Relaxed structures from a DFT study of Mo((CH3)3CN)2(NH3) adsorbed on Mo/N-terminated β-Mo2N(001)

They can include metastable forms and reference structures, such as a clean host or a free molecule. Learned potentials proposed many of the starting structures, and made any amorphous part.

A slab (C8H21Mo109N57), relaxed in rev-vdW-DF2 with the first 108 atoms held:
195
Lattice="12.7318 0 0 0 12.7318 0 0 0 27.5" pbc="T T F"
Mo 2.132 0 6
Mo 6.376 0 6
Mo 10.62 0 6
Mo 2.132 4.244 6
Mo 6.376 4.244 6
Mo 10.62 4.244 6
Mo 2.132 8.488 6
Mo 6.376 8.488 6
Mo 10.62 8.488 6
N 0.01 0 6.094
N 4.254 0 6.094
N 8.498 0 6.094
N 0.01 4.244 6.094
N 4.254 4.244 6.094
N 8.498 4.244 6.094
N 0.01 8.488 6.094
N 4.254 8.488 6.094
N 8.498 8.488 6.094
Mo 0.01 2.122 6.189
Mo 4.254 2.122 6.189
Mo 8.498 2.122 6.189
Mo 0.01 6.366 6.189
Mo 4.254 6.366 6.189
Mo 8.498 6.366 6.189
Mo 0.01 10.61 6.189
Mo 4.254 10.61 6.189
Mo 8.498 10.61 6.189
Mo 2.132 2.122 7.997
Mo 6.376 2.122 7.997
Mo 10.62 2.122 7.997
Mo 2.132 6.366 7.997
Mo 6.376 6.366 7.997
Mo 10.62 6.366 7.997
Mo 2.132 10.61 7.997
Mo 6.376 10.61 7.997
Mo 10.62 10.61 7.997
N 2.132 0 8.091
N 6.376 0 8.091
N 10.62 0 8.091
N 2.132 4.244 8.091
N 6.376 4.244 8.091
N 10.62 4.244 8.091
N 2.132 8.488 8.091
N 6.376 8.488 8.091
N 10.62 8.488 8.091
Mo 0.01 0 8.185
Mo 4.254 0 8.185
Mo 8.498 0 8.185
Mo 0.01 4.244 8.185
Mo 4.254 4.244 8.185
Mo 8.498 4.244 8.185
Mo 0.01 8.488 8.185
Mo 4.254 8.488 8.185
Mo 8.498 8.488 8.185
Mo 0.01 2.122 9.993
Mo 4.254 2.122 9.993
Mo 8.498 2.122 9.993
Mo 0.01 6.366 9.993
Mo 4.254 6.366 9.993
Mo 8.498 6.366 9.993
Mo 0.01 10.61 9.993
Mo 4.254 10.61 9.993
Mo 8.498 10.61 9.993
N 2.132 2.122 10.088
N 6.376 2.122 10.088
N 10.62 2.122 10.088
N 2.132 6.366 10.088
N 6.376 6.366 10.088
N 10.62 6.366 10.088
N 2.132 10.61 10.088
N 6.376 10.61 10.088
N 10.62 10.61 10.088
Mo 2.132 0 10.182
Mo 6.376 0 10.182
Mo 10.62 0 10.182
Mo 2.132 4.244 10.182
Mo 6.376 4.244 10.182
Mo 10.62 4.244 10.182
Mo 2.132 8.488 10.182
Mo 6.376 8.488 10.182
Mo 10.62 8.488 10.182
Mo 0.01 0 11.99
Mo 4.254 0 11.99
Mo 8.498 0 11.99
Mo 0.01 4.244 11.99
Mo 4.254 4.244 11.99
Mo 8.498 4.244 11.99
Mo 0.01 8.488 11.99
Mo 4.254 8.488 11.99
Mo 8.498 8.488 11.99
N 0.01 2.122 12.084
N 4.254 2.122 12.084
N 8.498 2.122 12.084
N 0.01 6.366 12.084
N 4.254 6.366 12.084
N 8.498 6.366 12.084
N 0.01 10.61 12.084
N 4.254 10.61 12.084
N 8.498 10.61 12.084
Mo 2.132 2.122 12.178
Mo 6.376 2.122 12.178
Mo 10.62 2.122 12.178
Mo 2.132 6.366 12.178
Mo 6.376 6.366 12.178
Mo 10.62 6.366 12.178
Mo 2.132 10.61 12.178
Mo 6.376 10.61 12.178
Mo 10.62 10.61 12.178
N 8.498 0.004 14.043
N 0.007 4.249 14.042
N 4.257 4.249 14.042
N 8.498 8.501 14.031
N 0.012 0.002 14.055
Mo 2.132 0.003 14.145
N 4.252 0.002 14.055
Mo 6.392 4.232 14.119
N 8.498 4.239 14.052
Mo 10.604 4.232 14.119
N 0.005 8.484 14.053
N 4.259 8.484 14.053
Mo 6.403 8.519 14.116
Mo 10.593 8.519 14.117
Mo 6.371 12.73 14.137
Mo 10.625 12.73 14.137
Mo 2.132 4.252 14.154
Mo 2.132 8.476 14.157
Mo 4.268 2.128 14.264
Mo 8.498 2.113 14.254
Mo 12.728 2.128 14.264
Mo 0.055 6.368 14.252
Mo 4.209 6.368 14.252
Mo 8.498 6.373 14.257
Mo 4.282 10.61 14.259
Mo 8.498 10.623 14.254
Mo 12.714 10.61 14.259
Mo 8.498 0.001 16.036
Mo 2.132 2.107 15.967
Mo 6.379 2.11 15.966
Mo 10.616 2.11 15.966
Mo 2.132 6.372 15.951
Mo 0.041 8.513 16.048
Mo 4.223 8.513 16.048
Mo 2.132 10.62 15.96
Mo 6.369 10.612 15.977
Mo 10.627 10.612 15.977
Mo 0 0 16.051
Mo 4.264 0 16.051
Mo 0.016 4.246 16.061
Mo 4.248 4.246 16.061
Mo 8.498 4.326 16.088
Mo 6.376 6.352 16.106
Mo 10.619 6.352 16.106
Mo 8.498 8.371 16.119
N 6.369 4.18 16.238
N 10.628 4.18 16.237
N 6.342 8.547 16.245
N 10.654 8.547 16.245
N 2.132 4.235 16.303
N 2.132 8.488 16.345
N 2.132 12.726 16.3
N 6.383 12.73 16.306
N 10.613 12.73 16.306
Mo 8.498 6.534 17.901
H 0.251 5.213 18.001
H 4.012 5.219 17.999
N 6.575 6.313 18.155
N 10.421 6.314 18.155
H 5.243 3.957 18.56
H 11.747 3.956 18.563
H 0.09 7.534 18.587
H 4.179 7.54 18.596
C 4.672 4.858 18.83
C 12.321 4.855 18.833
C 5.612 6.02 19.217
C 11.385 6.021 19.216
C 4.756 7.267 19.501
C 12.245 7.268 19.494
H 7.676 8.561 19.617
H 9.321 8.559 19.622
H 0.271 4.593 19.657
H 3.989 4.596 19.654
N 8.497 7.967 19.761
H 5.383 8.13 19.772
H 11.621 8.134 19.762
H 7.042 4.761 20.278
H 9.953 4.773 20.288
H 0.233 7.087 20.309
H 4.037 7.085 20.316
C 6.34 5.579 20.503
C 10.659 5.589 20.507
H 8.494 7.645 20.735
H 6.897 6.409 20.956
H 10.107 6.424 20.958
H 5.619 5.224 21.255
H 11.381 5.234 21.258

A slab (C8H21Mo109N57), relaxed in rev-vdW-DF2 with the first 108 atoms held:
195
Lattice="12.7318 0 0 0 12.7318 0 0 0 27.5" pbc="T T F"
Mo 2.132 0 6
Mo 6.376 0 6
Mo 10.62 0 6
Mo 2.132 4.244 6
Mo 6.376 4.244 6
Mo 10.62 4.244 6
Mo 2.132 8.488 6
Mo 6.376 8.488 6
Mo 10.62 8.488 6
N 0.01 0 6.094
N 4.254 0 6.094
N 8.498 0 6.094
N 0.01 4.244 6.094
N 4.254 4.244 6.094
N 8.498 4.244 6.094
N 0.01 8.488 6.094
N 4.254 8.488 6.094
N 8.498 8.488 6.094
Mo 0.01 2.122 6.189
Mo 4.254 2.122 6.189
Mo 8.498 2.122 6.189
Mo 0.01 6.366 6.189
Mo 4.254 6.366 6.189
Mo 8.498 6.366 6.189
Mo 0.01 10.61 6.189
Mo 4.254 10.61 6.189
Mo 8.498 10.61 6.189
Mo 2.132 2.122 7.997
Mo 6.376 2.122 7.997
Mo 10.62 2.122 7.997
Mo 2.132 6.366 7.997
Mo 6.376 6.366 7.997
Mo 10.62 6.366 7.997
Mo 2.132 10.61 7.997
Mo 6.376 10.61 7.997
Mo 10.62 10.61 7.997
N 2.132 0 8.091
N 6.376 0 8.091
N 10.62 0 8.091
N 2.132 4.244 8.091
N 6.376 4.244 8.091
N 10.62 4.244 8.091
N 2.132 8.488 8.091
N 6.376 8.488 8.091
N 10.62 8.488 8.091
Mo 0.01 0 8.185
Mo 4.254 0 8.185
Mo 8.498 0 8.185
Mo 0.01 4.244 8.185
Mo 4.254 4.244 8.185
Mo 8.498 4.244 8.185
Mo 0.01 8.488 8.185
Mo 4.254 8.488 8.185
Mo 8.498 8.488 8.185
Mo 0.01 2.122 9.993
Mo 4.254 2.122 9.993
Mo 8.498 2.122 9.993
Mo 0.01 6.366 9.993
Mo 4.254 6.366 9.993
Mo 8.498 6.366 9.993
Mo 0.01 10.61 9.993
Mo 4.254 10.61 9.993
Mo 8.498 10.61 9.993
N 2.132 2.122 10.088
N 6.376 2.122 10.088
N 10.62 2.122 10.088
N 2.132 6.366 10.088
N 6.376 6.366 10.088
N 10.62 6.366 10.088
N 2.132 10.61 10.088
N 6.376 10.61 10.088
N 10.62 10.61 10.088
Mo 2.132 0 10.182
Mo 6.376 0 10.182
Mo 10.62 0 10.182
Mo 2.132 4.244 10.182
Mo 6.376 4.244 10.182
Mo 10.62 4.244 10.182
Mo 2.132 8.488 10.182
Mo 6.376 8.488 10.182
Mo 10.62 8.488 10.182
Mo 0.01 0 11.99
Mo 4.254 0 11.99
Mo 8.498 0 11.99
Mo 0.01 4.244 11.99
Mo 4.254 4.244 11.99
Mo 8.498 4.244 11.99
Mo 0.01 8.488 11.99
Mo 4.254 8.488 11.99
Mo 8.498 8.488 11.99
N 0.01 2.122 12.084
N 4.254 2.122 12.084
N 8.498 2.122 12.084
N 0.01 6.366 12.084
N 4.254 6.366 12.084
N 8.498 6.366 12.084
N 0.01 10.61 12.084
N 4.254 10.61 12.084
N 8.498 10.61 12.084
Mo 2.132 2.122 12.178
Mo 6.376 2.122 12.178
Mo 10.62 2.122 12.178
Mo 2.132 6.366 12.178
Mo 6.376 6.366 12.178
Mo 10.62 6.366 12.178
Mo 2.132 10.61 12.178
Mo 6.376 10.61 12.178
Mo 10.62 10.61 12.178
N 8.5 0 14.043
N 4.254 4.249 14.049
N 8.497 4.242 14.035
N 4.254 8.482 14.048
N 8.497 8.49 14.036
N 0.005 0 14.062
Mo 2.13 0 14.14
N 4.255 0 14.058
Mo 6.37 -0.001 14.146
N 0.014 4.246 14.054
Mo 6.388 4.221 14.067
Mo 10.6 4.247 14.131
N 0.013 8.485 14.054
Mo 6.387 8.511 14.066
Mo 10.599 8.485 14.133
Mo 10.624 0.001 14.167
Mo 2.138 4.257 14.159
Mo 0.052 6.366 14.245
Mo 4.168 6.366 14.227
Mo 2.138 8.475 14.159
Mo -0.001 2.122 14.261
Mo 4.273 2.125 14.26
Mo 8.486 2.126 14.263
Mo 8.531 6.366 14.258
Mo 4.273 10.607 14.26
Mo 8.486 10.606 14.263
Mo 12.731 10.609 14.261
Mo 8.477 0 16.023
Mo 2.131 2.116 15.962
Mo 6.362 2.133 15.966
Mo 10.603 2.127 15.979
Mo 0.048 4.232 16.049
Mo 2.139 6.366 15.98
Mo 10.556 6.367 16.026
Mo 0.046 8.501 16.05
Mo 2.131 10.616 15.962
Mo 6.362 10.599 15.965
Mo 10.605 10.605 15.978
Mo 0.027 -0.001 16.059
Mo 4.264 0 16.055
Mo 4.205 4.244 16.051
Mo 6.493 6.365 16.086
Mo 4.204 8.487 16.05
N 6.335 4.208 16.178
N 10.674 4.241 16.248
Mo 8.537 4.308 16.183
Mo 8.536 8.423 16.183
N 6.334 8.523 16.176
N 2.142 0 16.303
N 6.377 0 16.322
N 10.618 -0.001 16.312
N 10.673 8.492 16.251
N 2.125 4.247 16.351
N 2.124 8.485 16.351
Mo 8.145 6.365 17.982
H 9.756 1.991 18.069
H 9.793 10.719 18.086
N 8.491 4.458 18.222
N 8.476 8.274 18.224
H 7.363 2.046 18.637
H 7.388 10.722 18.557
H 10.913 3.271 18.673
H 10.895 9.417 18.732
C 10.042 2.651 18.926
C 10.033 10.06 18.957
C 8.824 3.523 19.295
C 8.784 9.22 19.294
H 5.956 5.541 19.468
H 5.979 7.183 19.528
C 7.584 10.164 19.492
C 7.615 2.608 19.556
N 6.554 6.348 19.672
H 6.674 9.6 19.746
H 10.317 1.974 19.75
H 6.73 3.193 19.847
H 10.299 10.736 19.785
H 7.779 10.898 20.291
H 7.831 1.877 20.354
H 10.012 4.994 20.378
H 9.892 7.742 20.451
C 9.191 4.289 20.58
C 9.081 8.471 20.606
H 6.823 6.307 20.662
H 8.33 4.856 20.963
H 8.191 7.935 20.966
H 9.51 3.598 21.374
H 9.388 9.171 21.398

A slab (C8H21Mo109N57), relaxed in rev-vdW-DF2 with the first 108 atoms held:
195
Lattice="12.7318 0 0 0 12.7318 0 0 0 27.5" pbc="T T F"
Mo 2.132 0 6
Mo 6.376 0 6
Mo 10.62 0 6
Mo 2.132 4.244 6
Mo 6.376 4.244 6
Mo 10.62 4.244 6
Mo 2.132 8.488 6
Mo 6.376 8.488 6
Mo 10.62 8.488 6
N 0.01 0 6.094
N 4.254 0 6.094
N 8.498 0 6.094
N 0.01 4.244 6.094
N 4.254 4.244 6.094
N 8.498 4.244 6.094
N 0.01 8.488 6.094
N 4.254 8.488 6.094
N 8.498 8.488 6.094
Mo 0.01 2.122 6.189
Mo 4.254 2.122 6.189
Mo 8.498 2.122 6.189
Mo 0.01 6.366 6.189
Mo 4.254 6.366 6.189
Mo 8.498 6.366 6.189
Mo 0.01 10.61 6.189
Mo 4.254 10.61 6.189
Mo 8.498 10.61 6.189
Mo 2.132 2.122 7.997
Mo 6.376 2.122 7.997
Mo 10.62 2.122 7.997
Mo 2.132 6.366 7.997
Mo 6.376 6.366 7.997
Mo 10.62 6.366 7.997
Mo 2.132 10.61 7.997
Mo 6.376 10.61 7.997
Mo 10.62 10.61 7.997
N 2.132 0 8.091
N 6.376 0 8.091
N 10.62 0 8.091
N 2.132 4.244 8.091
N 6.376 4.244 8.091
N 10.62 4.244 8.091
N 2.132 8.488 8.091
N 6.376 8.488 8.091
N 10.62 8.488 8.091
Mo 0.01 0 8.185
Mo 4.254 0 8.185
Mo 8.498 0 8.185
Mo 0.01 4.244 8.185
Mo 4.254 4.244 8.185
Mo 8.498 4.244 8.185
Mo 0.01 8.488 8.185
Mo 4.254 8.488 8.185
Mo 8.498 8.488 8.185
Mo 0.01 2.122 9.993
Mo 4.254 2.122 9.993
Mo 8.498 2.122 9.993
Mo 0.01 6.366 9.993
Mo 4.254 6.366 9.993
Mo 8.498 6.366 9.993
Mo 0.01 10.61 9.993
Mo 4.254 10.61 9.993
Mo 8.498 10.61 9.993
N 2.132 2.122 10.088
N 6.376 2.122 10.088
N 10.62 2.122 10.088
N 2.132 6.366 10.088
N 6.376 6.366 10.088
N 10.62 6.366 10.088
N 2.132 10.61 10.088
N 6.376 10.61 10.088
N 10.62 10.61 10.088
Mo 2.132 0 10.182
Mo 6.376 0 10.182
Mo 10.62 0 10.182
Mo 2.132 4.244 10.182
Mo 6.376 4.244 10.182
Mo 10.62 4.244 10.182
Mo 2.132 8.488 10.182
Mo 6.376 8.488 10.182
Mo 10.62 8.488 10.182
Mo 0.01 0 11.99
Mo 4.254 0 11.99
Mo 8.498 0 11.99
Mo 0.01 4.244 11.99
Mo 4.254 4.244 11.99
Mo 8.498 4.244 11.99
Mo 0.01 8.488 11.99
Mo 4.254 8.488 11.99
Mo 8.498 8.488 11.99
N 0.01 2.122 12.084
N 4.254 2.122 12.084
N 8.498 2.122 12.084
N 0.01 6.366 12.084
N 4.254 6.366 12.084
N 8.498 6.366 12.084
N 0.01 10.61 12.084
N 4.254 10.61 12.084
N 8.498 10.61 12.084
Mo 2.132 2.122 12.178
Mo 6.376 2.122 12.178
Mo 10.62 2.122 12.178
Mo 2.132 6.366 12.178
Mo 6.376 6.366 12.178
Mo 10.62 6.366 12.178
Mo 2.132 10.61 12.178
Mo 6.376 10.61 12.178
Mo 10.62 10.61 12.178
N 4.251 4.239 14.043
N 8.501 4.239 14.042
N 0.01 8.484 14.043
N 0.01 12.719 14.031
N 4.249 0.004 14.053
N 8.503 0.004 14.053
N 0.01 4.249 14.052
Mo 2.116 4.256 14.12
Mo 10.636 4.256 14.118
Mo 2.137 8.49 14.137
N 4.256 8.486 14.055
Mo 6.376 8.485 14.145
N 8.496 8.486 14.055
Mo 10.615 8.49 14.136
Mo 2.105 12.701 14.116
Mo 10.647 12.7 14.117
Mo 6.376 0.011 14.157
Mo 6.377 4.236 14.154
Mo 0.01 2.115 14.257
Mo 4.299 2.12 14.252
Mo 8.453 2.12 14.252
Mo 0.01 6.375 14.254
Mo 4.24 6.36 14.264
Mo 8.512 6.36 14.264
Mo 0.01 10.597 14.254
Mo 4.226 10.61 14.258
Mo 8.526 10.61 14.259
Mo 6.376 2.116 15.951
Mo 2.129 6.378 15.966
Mo 6.376 6.381 15.967
Mo 10.624 6.378 15.965
Mo 0.01 8.486 16.036
Mo 2.139 10.608 15.977
Mo 6.376 10.6 15.96
Mo 10.613 10.608 15.977
Mo 4.286 12.707 16.048
Mo 8.467 12.707 16.048
Mo 0.008 0.117 16.119
Mo 2.131 2.134 16.106
Mo 10.62 2.137 16.107
Mo 0.012 4.162 16.088
Mo 4.26 4.242 16.061
Mo 8.491 4.242 16.061
Mo 4.244 8.488 16.051
Mo 8.508 8.488 16.051
N 2.14 4.308 16.239
N 10.613 4.308 16.236
N 2.165 12.673 16.243
N 10.586 12.673 16.246
N 6.377 0 16.345
N 6.375 4.253 16.303
N 2.125 8.49 16.306
N 6.376 8.493 16.3
N 10.627 8.49 16.306
Mo 0.01 1.954 17.901
H 4.491 3.282 18.003
H 8.253 3.266 17.997
N 1.933 2.168 18.155
N 10.819 2.18 18.155
H 9.48 4.537 18.547
H 8.432 0.949 18.614
H 4.348 0.957 18.561
H 3.249 4.524 18.58
C 3.829 3.627 18.84
C 8.913 3.636 18.825
C 2.902 2.451 19.215
C 9.859 2.481 19.218
C 3.769 1.205 19.472
C 9.008 1.233 19.516
H 8.231 3.901 19.647
H 0.826 12.664 19.631
H 11.913 12.661 19.612
H 3.15 0.332 19.726
H 4.512 3.885 19.665
H 9.637 0.376 19.797
N 0.001 0.524 19.762
H 4.489 1.377 20.289
H 8.289 1.422 20.33
H 1.464 3.671 20.311
H 11.286 3.757 20.261
C 2.182 2.862 20.516
C 10.591 2.936 20.497
H 12.721 0.848 20.735
H 1.645 2.016 20.965
H 11.156 2.114 20.954
H 9.871 3.293 21.25
H 2.906 3.219 21.264

A slab (C8H21Mo109N57), relaxed in rev-vdW-DF2 with the first 108 atoms held:
195
Lattice="12.7318 0 0 0 12.7318 0 0 0 27.5" pbc="T T F"
Mo 2.132 0 6
Mo 6.376 0 6
Mo 10.62 0 6
Mo 2.132 4.244 6
Mo 6.376 4.244 6
Mo 10.62 4.244 6
Mo 2.132 8.488 6
Mo 6.376 8.488 6
Mo 10.62 8.488 6
N 0.01 0 6.094
N 4.254 0 6.094
N 8.498 0 6.094
N 0.01 4.244 6.094
N 4.254 4.244 6.094
N 8.498 4.244 6.094
N 0.01 8.488 6.094
N 4.254 8.488 6.094
N 8.498 8.488 6.094
Mo 0.01 2.122 6.189
Mo 4.254 2.122 6.189
Mo 8.498 2.122 6.189
Mo 0.01 6.366 6.189
Mo 4.254 6.366 6.189
Mo 8.498 6.366 6.189
Mo 0.01 10.61 6.189
Mo 4.254 10.61 6.189
Mo 8.498 10.61 6.189
Mo 2.132 2.122 7.997
Mo 6.376 2.122 7.997
Mo 10.62 2.122 7.997
Mo 2.132 6.366 7.997
Mo 6.376 6.366 7.997
Mo 10.62 6.366 7.997
Mo 2.132 10.61 7.997
Mo 6.376 10.61 7.997
Mo 10.62 10.61 7.997
N 2.132 0 8.091
N 6.376 0 8.091
N 10.62 0 8.091
N 2.132 4.244 8.091
N 6.376 4.244 8.091
N 10.62 4.244 8.091
N 2.132 8.488 8.091
N 6.376 8.488 8.091
N 10.62 8.488 8.091
Mo 0.01 0 8.185
Mo 4.254 0 8.185
Mo 8.498 0 8.185
Mo 0.01 4.244 8.185
Mo 4.254 4.244 8.185
Mo 8.498 4.244 8.185
Mo 0.01 8.488 8.185
Mo 4.254 8.488 8.185
Mo 8.498 8.488 8.185
Mo 0.01 2.122 9.993
Mo 4.254 2.122 9.993
Mo 8.498 2.122 9.993
Mo 0.01 6.366 9.993
Mo 4.254 6.366 9.993
Mo 8.498 6.366 9.993
Mo 0.01 10.61 9.993
Mo 4.254 10.61 9.993
Mo 8.498 10.61 9.993
N 2.132 2.122 10.088
N 6.376 2.122 10.088
N 10.62 2.122 10.088
N 2.132 6.366 10.088
N 6.376 6.366 10.088
N 10.62 6.366 10.088
N 2.132 10.61 10.088
N 6.376 10.61 10.088
N 10.62 10.61 10.088
Mo 2.132 0 10.182
Mo 6.376 0 10.182
Mo 10.62 0 10.182
Mo 2.132 4.244 10.182
Mo 6.376 4.244 10.182
Mo 10.62 4.244 10.182
Mo 2.132 8.488 10.182
Mo 6.376 8.488 10.182
Mo 10.62 8.488 10.182
Mo 0.01 0 11.99
Mo 4.254 0 11.99
Mo 8.498 0 11.99
Mo 0.01 4.244 11.99
Mo 4.254 4.244 11.99
Mo 8.498 4.244 11.99
Mo 0.01 8.488 11.99
Mo 4.254 8.488 11.99
Mo 8.498 8.488 11.99
N 0.01 2.122 12.084
N 4.254 2.122 12.084
N 8.498 2.122 12.084
N 0.01 6.366 12.084
N 4.254 6.366 12.084
N 8.498 6.366 12.084
N 0.01 10.61 12.084
N 4.254 10.61 12.084
N 8.498 10.61 12.084
Mo 2.132 2.122 12.178
Mo 6.376 2.122 12.178
Mo 10.62 2.122 12.178
Mo 2.132 6.366 12.178
Mo 6.376 6.366 12.178
Mo 10.62 6.366 12.178
Mo 2.132 10.61 12.178
Mo 6.376 10.61 12.178
Mo 10.62 10.61 12.178
N 4.256 0 14.043
N 0.01 4.249 14.048
N 4.253 4.242 14.035
N 0.01 8.482 14.048
N 4.253 8.49 14.036
N 0.011 0 14.058
Mo 2.126 0 14.146
N 8.493 0 14.062
Mo 10.618 0 14.14
Mo 2.144 4.221 14.067
Mo 6.356 4.247 14.132
N 8.502 4.246 14.054
Mo 2.143 8.511 14.066
Mo 6.355 8.485 14.132
N 8.502 8.485 14.054
Mo 6.38 0 14.167
Mo 10.626 4.257 14.159
Mo 8.54 6.366 14.245
Mo 12.656 6.366 14.227
Mo 10.626 8.475 14.159
Mo 0.029 2.125 14.26
Mo 4.242 2.126 14.264
Mo 8.487 2.122 14.261
Mo 4.287 6.366 14.258
Mo 0.029 10.607 14.26
Mo 4.242 10.606 14.263
Mo 8.487 10.609 14.261
Mo 4.233 -0.001 16.023
Mo 2.118 2.133 15.966
Mo 6.36 2.127 15.979
Mo 10.619 2.116 15.962
Mo 8.535 4.232 16.049
Mo 6.312 6.366 16.026
Mo 10.627 6.366 15.98
Mo 8.535 8.5 16.05
Mo 2.118 10.599 15.965
Mo 6.36 10.605 15.979
Mo 10.619 10.616 15.962
Mo 0.02 0 16.055
Mo 8.515 0 16.058
Mo 12.693 4.244 16.051
Mo 2.249 6.366 16.086
Mo 12.693 8.488 16.05
N 2.09 4.208 16.178
N 6.43 4.241 16.249
Mo 4.292 4.308 16.183
Mo 4.292 8.424 16.183
N 2.09 8.523 16.177
N 6.43 8.492 16.25
N 2.133 0 16.322
N 6.374 0 16.312
N 10.63 0 16.303
N 10.613 4.247 16.351
N 10.613 8.485 16.351
Mo 3.901 6.366 17.982
H 5.518 1.997 18.071
H 5.543 10.724 18.08
N 4.242 4.458 18.222
N 4.238 8.274 18.223
H 3.12 2.039 18.609
H 3.142 10.713 18.585
H 6.661 3.28 18.691
H 6.661 9.426 18.71
C 5.791 2.654 18.934
C 5.798 10.063 18.946
C 4.566 3.519 19.294
C 4.558 9.216 19.294
C 3.358 2.596 19.535
H 1.718 5.544 19.485
H 1.727 7.188 19.507
C 3.357 10.153 19.515
N 2.309 6.361 19.671
H 6.062 1.976 19.759
H 2.466 3.176 19.818
H 2.454 9.584 19.782
H 6.07 10.739 19.772
H 3.566 1.862 20.331
H 3.561 10.885 20.313
H 5.734 4.988 20.401
H 5.689 7.736 20.427
C 4.912 4.279 20.588
C 4.877 8.459 20.598
H 2.576 6.346 20.662
H 4.045 4.84 20.963
H 3.995 7.916 20.966
H 5.225 3.584 21.382
H 5.19 9.155 21.39
